Relaxed crystal structures

SrTi(BO3)2 (R-3), relaxed in HSE06:
{"group": "R-3", "cell": {"a": 4.898, "c": 16.262}, "sites": [["Sr", "3a", 0, 0, 0], ["Ti", "3b", 0, 0, 0.5], ["B", "6c", 0, 0, 0.2344], ["O", "18f", 0.0256, 0.4284, 0.9038]]}

Li2CdTiO4 (I-42m), relaxed in HSE06:
{"group": "I-42m", "cell": {"a": 4.789, "c": 8.359}, "sites": [["Li", "4d", 0, 0.5, 0.25], ["Cd", "2a", 0, 0, 0], ["Ti", "2b", 0, 0, 0.5], ["O", "8i", 0.2177, 0.2177, 0.3735]]}

Li2CdTiO4 (Pmn21), relaxed in HSE06:
{"group": "Pmn2_1", "cell": {"a": 6.739, "b": 5.559, "c": 5.163}, "sites": [["Li", "4b", 0.25, 0.3329, 0.995], ["Cd", "2a", 0.5, 0.8175, 0.99], ["Ti", "2a", 0, 0.8169, 0.0002], ["O", "4b", 0.219, 0.6659, 0.876], ["O", "2a", 0, 0.1357, 0.9156], ["O", "2a", 0.5, 0.1977, 0.85]]}

TiGeO4 (I41md), relaxed in HSE06:
{"group": "I4_1md", "cell": {"a": 6.339, "c": 5.855}, "sites": [["Ti", "4a", 0, 0, 0], ["Ge", "4a", 0, 0, 0.5032], ["O", "8b", 0, 0.3061, 0.9936], ["O", "8b", 0, 0.3049, 0.5082]]}
